Relaxed structures from a DFT study of the bcc Mo(110) / MnP-type PtSi(010) junction

They can include metastable forms and reference structures, such as a clean host or a free molecule. Learned potentials proposed many of the starting structures, and made any amorphous part.

The stack (Mo70Pt43Si43), relaxed in r2SCAN under constraints:
156
Lattice="5.5368 0 0 -0.4548 17.9309 0 0 0 36" pbc="T T F"
Mo 0.956 1.281 6.5
Mo 3.725 1.281 6.5
Mo 0.1 3.842 6.5
Mo 2.869 3.842 6.5
Mo 2.013 6.404 6.5
Mo 4.781 6.404 6.5
Mo 1.157 8.965 6.5
Mo 3.925 8.965 6.5
Mo 0.301 11.527 6.5
Mo 3.069 11.527 6.5
Mo 2.213 14.089 6.5
Mo 4.982 14.089 6.5
Mo 1.357 16.65 6.5
Mo 4.126 16.65 6.5
Mo 0 0 8.721
Mo 2.768 0 8.721
Mo 1.912 2.562 8.721
Mo 4.681 2.562 8.721
Mo 1.057 5.123 8.721
Mo 3.825 5.123 8.721
Mo 0.201 7.685 8.721
Mo 2.969 7.685 8.721
Mo 2.113 10.246 8.721
Mo 4.881 10.246 8.721
Mo 1.257 12.808 8.721
Mo 4.026 12.808 8.721
Mo 0.401 15.369 8.721
Mo 3.17 15.369 8.721
Mo 0.962 1.27 10.932
Mo 3.732 1.265 10.936
Mo 0.109 3.834 10.919
Mo 2.876 3.836 10.926
Mo 2.013 6.418 10.932
Mo 4.787 6.413 10.93
Mo 3.933 8.98 10.948
Mo 1.155 8.984 10.951
Mo 0.301 11.539 10.958
Mo 3.064 11.531 10.958
Mo 2.212 14.085 10.953
Mo 4.974 14.089 10.956
Mo 1.348 16.639 10.956
Mo 4.115 16.644 10.952
Mo 1.938 2.538 13.121
Mo 4.71 2.543 13.126
Mo 1.083 5.139 13.112
Mo 3.829 5.118 13.09
Mo 0.198 7.707 13.173
Mo 2.97 7.697 13.166
Mo 2.126 10.267 13.187
Mo 4.863 10.262 13.193
Mo 1.26 12.81 13.189
Mo 4.021 12.798 13.189
Mo 3.139 15.346 13.209
Mo 0.379 15.367 13.17
Mo 2.287 17.926 13.171
Mo 5.06 17.919 13.179
Mo 2.907 3.805 15.248
Mo 0.134 3.864 15.224
Mo 4.757 6.291 15.282
Mo 2.02 6.408 15.314
Mo 1.206 9.054 15.342
Mo 0.982 1.309 15.393
Mo 3.748 1.293 15.438
Mo 3.983 9 15.387
Mo 0.284 11.599 15.388
Mo 2.185 14.05 15.363
Mo 5.009 14.125 15.398
Mo 1.254 16.596 15.401
Mo 4.04 16.65 15.361
Mo 3.099 11.522 15.535
Si 5.443 0.19 17.3
Si 3.438 7.356 17.33
Si 2.184 17.888 17.346
Si 2.241 2.563 17.423
Pt 0.306 7.577 17.369
Si 0.636 5.198 17.466
Si 3.932 13.41 17.526
Pt 2.978 4.95 17.644
Si 1.523 11.751 17.621
Pt 5.283 2.857 17.704
Pt 5.217 10.2 17.785
Pt 2.373 15.418 17.767
Pt -0.389 15.712 17.79
Pt 2.456 9.46 17.873
Pt 2.765 0.951 19.539
Si 4.158 4.149 19.509
Pt 2.439 12.997 19.508
Pt 2.64 7.056 19.649
Si 0.738 8.626 19.562
Si 3.53 10.655 19.587
Pt 5.218 12.347 19.593
Si 0.671 14.637 19.579
Si 3.333 16.551 19.593
Pt 0.021 0.155 19.749
Si 0.885 2.453 19.747
Pt -0.1 6.177 19.768
Pt 2.746 3.245 21.291
Si 1.75 5.554 21.28
Si 4.34 7.611 21.349
Si 1.515 11.629 21.333
Si 4.509 1.563 21.413
Pt 2.57 9.315 21.427
Pt -0.208 9.95 21.396
Si 4.251 13.578 21.402
Pt 2.454 15.214 21.406
Si 1.425 17.518 21.354
Pt -0.315 15.849 21.533
Pt -0.013 3.922 21.582
Pt 2.776 0.938 23.187
Si 3.639 4.597 23.168
Pt 5.362 6.302 23.236
Pt 2.578 6.917 23.174
Si 0.798 8.597 23.201
Si 3.506 10.589 23.225
Pt -0.297 12.235 23.23
Pt 2.464 12.908 23.19
Si 3.365 16.546 23.228
Pt 0.019 0.278 23.258
Si 0.997 2.573 23.28
Si 0.672 14.53 23.263
Si 4.537 1.611 25.025
Pt 2.745 3.26 25.025
Pt -0.036 3.939 25.025
Si 1.683 5.595 25.025
Si 4.385 7.588 25.025
Pt 2.593 9.237 25.025
Pt -0.187 9.916 25.025
Si 1.532 11.572 25.025
Si 4.234 13.565 25.025
Pt 2.442 15.214 25.025
Pt -0.339 15.893 25.025
Si 1.38 17.549 25.025
Pt 5.528 0.281 26.839
Pt 2.748 0.959 26.839
Si 0.956 2.609 26.839
Si 3.657 4.601 26.839
Pt 5.376 6.258 26.839
Pt 2.596 6.936 26.839
Si 0.804 8.586 26.839
Si 3.506 10.578 26.839
Pt 5.225 12.235 26.839
Pt 2.444 12.913 26.839
Si 0.652 14.563 26.839
Si 3.354 16.555 26.839
Si 4.537 1.611 28.653
Pt 2.745 3.26 28.653
Pt -0.036 3.939 28.653
Si 1.683 5.595 28.653
Si 4.385 7.588 28.653
Pt 2.593 9.237 28.653
Pt -0.187 9.916 28.653
Si 1.532 11.572 28.653
Si 4.234 13.565 28.653
Pt 2.442 15.214 28.653
Pt -0.339 15.893 28.653
Si 1.38 17.549 28.653

The stack (Mo70Pt42Si42), relaxed in r2SCAN under constraints:
154
Lattice="5.5368 0 0 -0.4548 17.9309 0 0 0 36" pbc="T T F"
Mo 0.956 1.281 6.5
Mo 3.725 1.281 6.5
Mo 0.1 3.842 6.5
Mo 2.869 3.842 6.5
Mo 2.013 6.404 6.5
Mo 4.781 6.404 6.5
Mo 1.157 8.965 6.5
Mo 3.925 8.965 6.5
Mo 0.301 11.527 6.5
Mo 3.069 11.527 6.5
Mo 2.213 14.089 6.5
Mo 4.982 14.089 6.5
Mo 1.357 16.65 6.5
Mo 4.126 16.65 6.5
Mo 0 0 8.721
Mo 2.768 0 8.721
Mo 1.912 2.562 8.721
Mo 4.681 2.562 8.721
Mo 1.057 5.123 8.721
Mo 3.825 5.123 8.721
Mo 0.201 7.685 8.721
Mo 2.969 7.685 8.721
Mo 2.113 10.246 8.721
Mo 4.881 10.246 8.721
Mo 1.257 12.808 8.721
Mo 4.026 12.808 8.721
Mo 0.401 15.369 8.721
Mo 3.17 15.369 8.721
Mo 0.944 1.284 10.947
Mo 3.706 1.287 10.945
Mo 0.104 3.844 10.944
Mo 2.885 3.838 10.946
Mo 2.029 6.398 10.942
Mo 4.798 6.401 10.942
Mo 1.17 8.97 10.937
Mo 3.936 8.959 10.944
Mo 0.295 11.53 10.947
Mo 2.203 14.089 10.935
Mo 4.969 14.087 10.939
Mo 1.348 16.65 10.938
Mo 4.113 16.656 10.94
Mo 3.071 11.522 10.952
Mo 0.262 7.691 13.146
Mo 3.003 7.706 13.149
Mo 3.148 15.343 13.145
Mo 0.368 15.353 13.145
Mo 5.036 17.925 13.145
Mo 1.882 2.585 13.174
Mo 4.67 2.556 13.179
Mo 1.133 5.138 13.167
Mo 3.861 5.135 13.165
Mo 2.132 10.244 13.159
Mo 4.918 10.244 13.178
Mo 1.22 12.801 13.177
Mo 3.985 12.81 13.163
Mo 2.265 17.914 13.16
Mo 4.863 6.418 15.246
Mo 3.587 1.241 15.297
Mo 3.058 11.493 15.31
Mo 0.278 11.559 15.313
Mo 1.289 16.586 15.263
Mo 4.127 16.645 15.335
Mo 0.876 1.209 15.438
Mo 0.092 3.855 15.384
Mo 2.955 3.907 15.441
Mo 2.119 6.462 15.363
Mo 4.015 8.938 15.358
Mo 2.154 14.089 15.421
Mo 4.869 14.1 15.394
Mo 1.235 9.023 15.468
Si 4.578 2.514 17.214
Si 1.709 2.731 17.25
Si 0.414 7.593 17.385
Si 2.947 15.669 17.399
Si 3.21 9.791 17.521
Si 0.609 13.672 17.511
Pt 1.421 5.254 17.649
Pt 4.495 0.087 17.726
Pt 4.23 12.154 17.685
Pt 4.162 6.018 17.772
Pt 1.421 11.335 17.77
Pt 1.239 17.474 17.773
Si 2.422 6.675 19.309
Pt 1.404 8.924 19.271
Si 5.168 10.696 19.348
Si 2.707 0.839 19.421
Si 5.3 4.693 19.399
Pt 4.175 8.436 19.418
Si 2.463 12.757 19.379
Pt 4.178 14.453 19.42
Pt 1.394 15.027 19.407
Si 5.1 16.716 19.381
Pt 4.484 2.402 19.616
Pt 1.684 3.105 19.592
Pt 1.448 11.365 21.128
Si 0.728 1.694 21.24
Si 3.392 3.806 21.234
Pt 4.306 6.093 21.201
Si 0.52 7.73 21.158
Si 3.217 9.714 21.194
Pt 4.213 12.033 21.239
Si 0.398 13.699 21.172
Si 3.136 15.693 21.21
Pt 1.319 17.343 21.192
Pt 4.526 0.048 21.296
Pt 1.554 5.44 21.262
Si 2.677 0.753 23.025
Pt 4.392 2.435 23.019
Pt 1.609 3.09 23.033
Si 5.336 4.759 23.014
Si 2.514 6.759 23.032
Pt 4.235 8.408 23.02
Pt 1.451 9.07 22.975
Si 5.214 10.719 23.02
Si 2.368 12.684 22.988
Pt 4.098 14.354 23.034
Pt 1.326 15.019 23
Si 5.075 16.66 23.05
Pt 4.508 0.095 24.829
Si 0.69 1.751 24.829
Si 3.392 3.744 24.829
Pt 1.6 5.393 24.829
Pt 4.357 6.072 24.829
Si 0.539 7.728 24.829
Si 3.241 9.721 24.829
Pt 1.449 11.37 24.829
Pt 4.205 12.049 24.829
Si 0.387 13.705 24.829
Si 3.089 15.698 24.829
Pt 1.297 17.347 24.829
Si 2.664 0.757 26.643
Pt 4.383 2.414 26.643
Pt 1.603 3.092 26.643
Si 5.348 4.742 26.643
Si 2.513 6.734 26.643
Pt 4.232 8.391 26.643
Pt 1.451 9.069 26.643
Si 5.196 10.719 26.643
Si 2.361 12.711 26.643
Pt 4.08 14.368 26.643
Pt 1.3 15.046 26.643
Si 5.045 16.696 26.643
Pt 4.508 0.095 28.456
Si 0.69 1.751 28.456
Si 3.392 3.744 28.456
Pt 1.6 5.393 28.456
Pt 4.357 6.072 28.456
Si 0.539 7.728 28.456
Si 3.241 9.721 28.456
Pt 1.449 11.37 28.456
Pt 4.205 12.049 28.456
Si 0.387 13.705 28.456
Si 3.089 15.698 28.456
Pt 1.297 17.347 28.456

The stack (Mo70Pt43Si43), relaxed in r2SCAN under constraints:
156
Lattice="5.5368 0 0 -0.4548 17.9309 0 0 0 36" pbc="T T F"
Mo 0.956 1.281 6.5
Mo 3.725 1.281 6.5
Mo 0.1 3.842 6.5
Mo 2.869 3.842 6.5
Mo 2.013 6.404 6.5
Mo 4.781 6.404 6.5
Mo 1.157 8.965 6.5
Mo 3.925 8.965 6.5
Mo 0.301 11.527 6.5
Mo 3.069 11.527 6.5
Mo 2.213 14.089 6.5
Mo 4.982 14.089 6.5
Mo 1.357 16.65 6.5
Mo 4.126 16.65 6.5
Mo 0 0 8.721
Mo 2.768 0 8.721
Mo 1.912 2.562 8.721
Mo 4.681 2.562 8.721
Mo 1.057 5.123 8.721
Mo 3.825 5.123 8.721
Mo 0.201 7.685 8.721
Mo 2.969 7.685 8.721
Mo 2.113 10.246 8.721
Mo 4.881 10.246 8.721
Mo 1.257 12.808 8.721
Mo 4.026 12.808 8.721
Mo 0.401 15.369 8.721
Mo 3.17 15.369 8.721
Mo 0.952 1.289 10.937
Mo 3.718 1.284 10.942
Mo 0.095 3.846 10.937
Mo 2.867 3.848 10.947
Mo 2.024 6.398 10.949
Mo 1.167 8.955 10.942
Mo 3.927 8.963 10.942
Mo 0.301 11.52 10.94
Mo 3.07 11.526 10.947
Mo 2.205 14.085 10.939
Mo 4.981 14.079 10.948
Mo 1.349 16.646 10.938
Mo 4.128 16.645 10.947
Mo 4.786 6.409 10.956
Mo 2.766 0.011 13.125
Mo 4.672 2.581 13.149
Mo 4.881 10.229 13.143
Mo 5.07 17.922 13.15
Mo 1.878 2.588 13.157
Mo 1.076 5.138 13.176
Mo 3.852 5.129 13.175
Mo 0.227 7.679 13.155
Mo 2.994 7.706 13.196
Mo 2.117 10.255 13.153
Mo 1.261 12.796 13.187
Mo 4.012 12.797 13.153
Mo 0.404 15.34 13.183
Mo 3.171 15.367 13.166
Mo 3.681 1.322 15.249
Mo 3.945 8.995 15.324
Mo 0.249 11.418 15.3
Mo 4.151 16.63 15.337
Mo 1.373 16.739 15.313
Mo 0.956 1.278 15.359
Mo 0.051 3.803 15.444
Mo 2.841 3.873 15.404
Mo 2.063 6.393 15.397
Mo 4.856 6.478 15.386
Mo 1.139 8.923 15.392
Mo 3.075 11.505 15.432
Mo 4.901 13.991 15.362
Mo 2.214 14.075 15.381
Si 1.082 4.989 17.327
Si 2.706 15.806 17.339
Si 4.356 2.59 17.406
Si 3.884 5.308 17.354
Si 2.071 10.037 17.429
Pt 0.374 15.29 17.435
Pt 1.167 12.546 17.481
Si 0.016 17.736 17.454
Pt 3.688 0.225 17.634
Si 4.481 11.567 17.623
Pt 1.782 2.544 17.743
Pt 3.563 7.779 17.717
Pt 0.794 7.387 17.778
Pt 3.637 13.76 18.033
Si 2.409 0.896 19.525
Si 0.03 2.754 19.528
Pt 3.583 4.276 19.515
Si 2.558 6.64 19.54
Si 5.27 8.531 19.533
Pt 3.506 10.176 19.463
Si 2.422 12.502 19.645
Pt 0.728 10.8 19.655
Si 5.106 14.671 19.688
Pt 0.787 5.079 19.764
Pt 3.189 16.234 19.774
Pt 0.414 16.987 19.771
Si 4.471 5.641 21.335
Si 4.416 11.535 21.312
Pt 0.825 1.374 21.447
Pt 3.602 2.017 21.365
Si 1.849 3.687 21.412
Pt 3.464 7.938 21.369
Si 1.674 9.578 21.431
Pt 0.576 13.237 21.407
Si 1.503 15.561 21.399
Si 4.158 17.664 21.372
Pt 0.689 7.317 21.532
Pt 3.319 13.887 21.475
Si 2.681 0.674 23.184
Si 5.375 2.666 23.239
Pt 3.592 4.316 23.189
Pt 0.808 4.963 23.248
Si 2.541 6.637 23.22
Pt 3.443 10.264 23.166
Si 2.402 12.576 23.243
Si 5.087 14.595 23.216
Pt 3.294 16.273 23.214
Pt 0.511 16.917 23.228
Si 5.232 8.645 23.255
Pt 0.66 10.949 23.254
Pt 0.848 1.318 25.029
Pt 3.604 1.996 25.029
Si 1.812 3.645 25.029
Si 4.514 5.638 25.029
Pt 0.696 7.295 25.029
Pt 3.453 7.973 25.029
Si 1.661 9.622 25.029
Si 4.362 11.615 25.029
Pt 0.545 13.272 25.029
Pt 3.301 13.95 25.029
Si 1.509 15.599 25.029
Si 4.211 17.592 25.029
Si 2.691 0.655 26.843
Si 5.393 2.648 26.843
Pt 3.601 4.297 26.843
Pt 0.821 4.975 26.843
Si 2.54 6.632 26.843
Si 5.242 8.625 26.843
Pt 3.45 10.274 26.843
Pt 0.669 10.952 26.843
Si 2.388 12.609 26.843
Si 5.09 14.602 26.843
Pt 3.298 16.251 26.843
Pt 0.518 16.929 26.843
Pt 0.848 1.318 28.657
Pt 3.604 1.996 28.657
Si 1.812 3.645 28.657
Si 4.514 5.638 28.657
Pt 0.696 7.295 28.657
Pt 3.453 7.973 28.657
Si 1.661 9.622 28.657
Si 4.362 11.615 28.657
Pt 0.545 13.272 28.657
Pt 3.301 13.95 28.657
Si 1.509 15.599 28.657
Si 4.211 17.592 28.657

The stack (Mo70Pt42Si42), relaxed in r2SCAN under constraints:
154
Lattice="5.5368 0 0 -0.4548 17.9309 0 0 0 36" pbc="T T F"
Mo 0.956 1.281 6.5
Mo 3.725 1.281 6.5
Mo 0.1 3.842 6.5
Mo 2.869 3.842 6.5
Mo 2.013 6.404 6.5
Mo 4.781 6.404 6.5
Mo 1.157 8.965 6.5
Mo 3.925 8.965 6.5
Mo 0.301 11.527 6.5
Mo 3.069 11.527 6.5
Mo 2.213 14.089 6.5
Mo 4.982 14.089 6.5
Mo 1.357 16.65 6.5
Mo 4.126 16.65 6.5
Mo 0 0 8.721
Mo 2.768 0 8.721
Mo 1.912 2.562 8.721
Mo 4.681 2.562 8.721
Mo 1.057 5.123 8.721
Mo 3.825 5.123 8.721
Mo 0.201 7.685 8.721
Mo 2.969 7.685 8.721
Mo 2.113 10.246 8.721
Mo 4.881 10.246 8.721
Mo 1.257 12.808 8.721
Mo 4.026 12.808 8.721
Mo 0.401 15.369 8.721
Mo 3.17 15.369 8.721
Mo 0.111 3.836 10.941
Mo 2.879 3.839 10.948
Mo 2.02 6.404 10.933
Mo 4.792 6.399 10.945
Mo 1.153 8.969 10.935
Mo 3.926 8.963 10.942
Mo 0.284 11.533 10.945
Mo 3.062 11.52 10.947
Mo 2.203 14.09 10.934
Mo 4.969 14.087 10.938
Mo 1.355 16.652 10.946
Mo 4.126 16.653 10.943
Mo 0.96 1.279 10.954
Mo 3.729 1.281 10.95
Mo 3.847 5.143 13.136
Mo 0.235 7.687 13.141
Mo 2.964 7.694 13.148
Mo 3.176 15.364 13.148
Mo 0 -0.001 13.183
Mo 2.798 0 13.18
Mo 1.916 2.564 13.164
Mo 4.684 2.567 13.189
Mo 1.091 5.118 13.189
Mo 2.099 10.243 13.156
Mo 4.885 10.239 13.175
Mo 1.207 12.795 13.159
Mo 3.966 12.813 13.161
Mo 0.396 15.363 13.153
Mo 0.988 1.28 15.348
Mo 4.808 6.391 15.251
Mo 3.972 8.925 15.333
Mo 0.226 11.543 15.308
Mo 3 11.466 15.315
Mo 1.359 16.609 15.259
Mo 3.728 1.333 15.383
Mo 0.081 3.805 15.374
Mo 2.901 3.89 15.371
Mo 2.074 6.474 15.359
Mo 2.152 14.078 15.415
Mo 4.858 14.083 15.367
Mo 4.174 16.63 15.401
Mo 1.172 8.991 15.471
Si 0.129 7.589 17.377
Si 0.546 13.51 17.445
Si 3.059 9.687 17.493
Si 2.642 15.477 17.463
Si 0.036 1.627 17.611
Pt 1.123 5.199 17.578
Si 2.917 3.444 17.724
Pt 3.877 5.758 17.687
Pt 4.084 12.093 17.705
Pt 0.69 17.345 17.721
Pt 1.247 11.16 17.775
Pt 3.454 17.778 17.84
Si 2.168 6.55 19.319
Pt 1.166 8.805 19.348
Si 4.936 10.562 19.344
Si 2.198 0.611 19.446
Pt 1.187 2.937 19.423
Si 4.974 4.583 19.42
Pt 3.936 8.258 19.353
Si 2.176 12.59 19.418
Pt 1.04 14.893 19.391
Si 4.702 16.524 19.447
Pt 3.974 2.216 19.51
Pt 3.836 14.279 19.547
Pt 1.24 5.251 21.219
Pt 3.998 5.925 21.234
Si 0.209 7.566 21.169
Si 2.927 9.531 21.172
Pt 1.16 11.205 21.171
Pt 3.921 11.85 21.242
Si 0.094 13.531 21.179
Si 0.325 1.576 21.252
Si 3.022 3.611 21.255
Si 2.747 15.55 21.256
Pt 0.927 17.186 21.269
Pt 3.68 17.853 21.3
Pt 1.261 2.937 23.035
Si 5.005 4.594 23.034
Si 2.171 6.58 23.029
Pt 3.898 8.236 23.022
Pt 1.121 8.896 23.002
Si 4.884 10.547 23.041
Si 2.038 12.521 23.023
Pt 0.97 14.858 23.02
Si 2.322 0.607 23.057
Pt 4.044 2.269 23.056
Pt 3.75 14.195 23.057
Si 4.702 16.508 23.059
Si 0.346 1.586 24.845
Si 3.048 3.579 24.845
Pt 1.256 5.228 24.845
Pt 4.012 5.906 24.845
Si 0.194 7.563 24.845
Si 2.896 9.556 24.845
Pt 1.104 11.205 24.845
Pt 3.861 11.883 24.845
Si 0.043 13.54 24.845
Si 2.745 15.533 24.845
Pt 0.953 17.182 24.845
Pt 3.709 17.86 24.845
Si 2.32 0.592 26.659
Pt 4.039 2.249 26.659
Pt 1.259 2.927 26.659
Si 5.003 4.576 26.659
Si 2.168 6.569 26.659
Pt 3.887 8.226 26.659
Pt 1.107 8.904 26.659
Si 4.852 10.553 26.659
Si 2.017 12.546 26.659
Pt 3.736 14.203 26.659
Pt 0.955 14.881 26.659
Si 4.7 16.53 26.659
Si 0.346 1.586 28.473
Si 3.048 3.579 28.473
Pt 1.256 5.228 28.473
Pt 4.012 5.906 28.473
Si 0.194 7.563 28.473
Si 2.896 9.556 28.473
Pt 1.104 11.205 28.473
Pt 3.861 11.883 28.473
Si 0.043 13.54 28.473
Si 2.745 15.533 28.473
Pt 0.953 17.182 28.473
Pt 3.709 17.86 28.473

The stack (Mo70Pt44Si44), relaxed in r2SCAN under constraints:
158
Lattice="5.5368 0 0 -0.4548 17.9309 0 0 0 36" pbc="T T F"
Mo 0.956 1.281 6.5
Mo 3.725 1.281 6.5
Mo 0.1 3.842 6.5
Mo 2.869 3.842 6.5
Mo 2.013 6.404 6.5
Mo 4.781 6.404 6.5
Mo 1.157 8.965 6.5
Mo 3.925 8.965 6.5
Mo 0.301 11.527 6.5
Mo 3.069 11.527 6.5
Mo 2.213 14.089 6.5
Mo 4.982 14.089 6.5
Mo 1.357 16.65 6.5
Mo 4.126 16.65 6.5
Mo 0 0 8.721
Mo 2.768 0 8.721
Mo 1.912 2.562 8.721
Mo 4.681 2.562 8.721
Mo 1.057 5.123 8.721
Mo 3.825 5.123 8.721
Mo 0.201 7.685 8.721
Mo 2.969 7.685 8.721
Mo 2.113 10.246 8.721
Mo 4.881 10.246 8.721
Mo 1.257 12.808 8.721
Mo 4.026 12.808 8.721
Mo 0.401 15.369 8.721
Mo 3.17 15.369 8.721
Mo 0.949 1.271 10.949
Mo 3.715 1.275 10.945
Mo 0.09 3.84 10.944
Mo 2.854 3.837 10.93
Mo 2.01 6.404 10.935
Mo 4.783 6.404 10.936
Mo 1.164 8.974 10.924
Mo 3.934 8.97 10.938
Mo 0.312 11.539 10.943
Mo 3.087 11.528 10.939
Mo 2.228 14.094 10.958
Mo 4.995 14.095 10.951
Mo 1.352 16.647 10.952
Mo 4.118 16.645 10.959
Mo 4.632 2.561 13.142
Mo 0.225 7.693 13.148
Mo 2.96 7.694 13.128
Mo 2.119 10.253 13.147
Mo 1.89 2.555 13.156
Mo 1.049 5.112 13.17
Mo 3.798 5.121 13.151
Mo 4.944 10.256 13.154
Mo 1.317 12.813 13.17
Mo 4.076 12.819 13.164
Mo 0.412 15.365 13.195
Mo 3.168 15.366 13.21
Mo 2.293 17.911 13.201
Mo 5.037 17.909 13.162
Mo 3.934 8.943 15.242
Mo 0.816 1.272 15.277
Mo -0.008 3.789 15.326
Mo 2.008 6.442 15.333
Mo 4.766 6.431 15.281
Mo 3.199 11.508 15.278
Mo 5.062 14.093 15.322
Mo 3.643 1.239 15.382
Mo 2.821 3.815 15.422
Mo 1.288 16.609 15.403
Mo 1.215 9.016 15.458
Mo 0.451 11.619 15.455
Mo 2.318 14.148 15.47
Mo 4.122 16.603 15.514
Si 2.01 2.022 17.241
Si 3.805 5.271 17.285
Si 4.195 12.602 17.283
Si 5.352 0.238 17.394
Si 0.227 7.618 17.354
Si 2.14 11.021 17.444
Si 2.454 17.709 17.397
Pt 0.66 5.292 17.465
Pt 4.572 10.205 17.497
Pt 3.385 7.589 17.597
Si 1.011 13.283 17.606
Pt 5.318 2.665 17.95
Pt 4.591 14.892 17.984
Pt 1.846 15.508 18.068
Pt 2.627 3.741 18.54
Pt 1.413 9.183 18.628
Si 0.106 16.207 19.702
Si 0.507 4.265 19.773
Si -0.15 10.454 19.804
Pt 1.803 12.012 19.792
Pt 4.576 12.694 19.837
Si 2.843 14.319 19.818
Pt 5.255 0.551 19.859
Si 3.468 2.118 19.947
Pt 5.128 6.621 19.854
Pt 2.008 17.793 19.883
Si 3.137 8.152 19.991
Pt 2.324 5.934 20.162
Si 1.398 1.23 21.582
Pt 5.167 2.926 21.636
Si 4.109 5.244 21.593
Pt 4.812 8.969 21.604
Si 3.672 11.338 21.608
Si 0.94 13.255 21.644
Pt 4.736 14.946 21.645
Si 3.713 17.218 21.605
Pt 2.379 3.518 21.735
Si 1.109 7.294 21.679
Pt 1.962 15.537 21.742
Pt 2.033 9.6 21.759
Pt 4.919 6.621 23.437
Si 0.245 10.272 23.442
Pt 4.748 12.598 23.436
Pt 5.097 0.626 23.456
Si 3.3 2.261 23.515
Si 0.494 4.269 23.468
Pt 2.171 5.961 23.528
Si 3.115 8.277 23.474
Pt 1.987 11.935 23.481
Si 2.964 14.235 23.494
Si 0.128 16.245 23.462
Pt 1.88 17.888 23.473
Si 1.313 1.299 25.279
Pt 5.058 2.948 25.279
Pt 2.278 3.627 25.279
Si 3.997 5.283 25.279
Si 1.162 7.276 25.279
Pt 4.906 8.925 25.279
Pt 2.126 9.604 25.279
Si 3.845 11.26 25.279
Si 1.01 13.253 25.279
Pt 4.755 14.902 25.279
Pt 1.974 15.581 25.279
Si 3.693 17.237 25.279
Pt 5.061 0.647 27.093
Si 3.269 2.297 27.093
Si 0.434 4.289 27.093
Pt 2.153 5.946 27.093
Pt 4.909 6.624 27.093
Si 3.117 8.274 27.093
Si 0.282 10.266 27.093
Pt 2.001 11.923 27.093
Pt 4.758 12.601 27.093
Si 2.966 14.251 27.093
Si 0.131 16.243 27.093
Pt 1.85 17.9 27.093
Si 1.313 1.299 28.907
Pt 5.058 2.948 28.907
Pt 2.278 3.627 28.907
Si 3.997 5.283 28.907
Si 1.162 7.276 28.907
Pt 4.906 8.925 28.907
Pt 2.126 9.604 28.907
Si 3.845 11.26 28.907
Si 1.01 13.253 28.907
Pt 4.755 14.902 28.907
Pt 1.974 15.581 28.907
Si 3.693 17.237 28.907
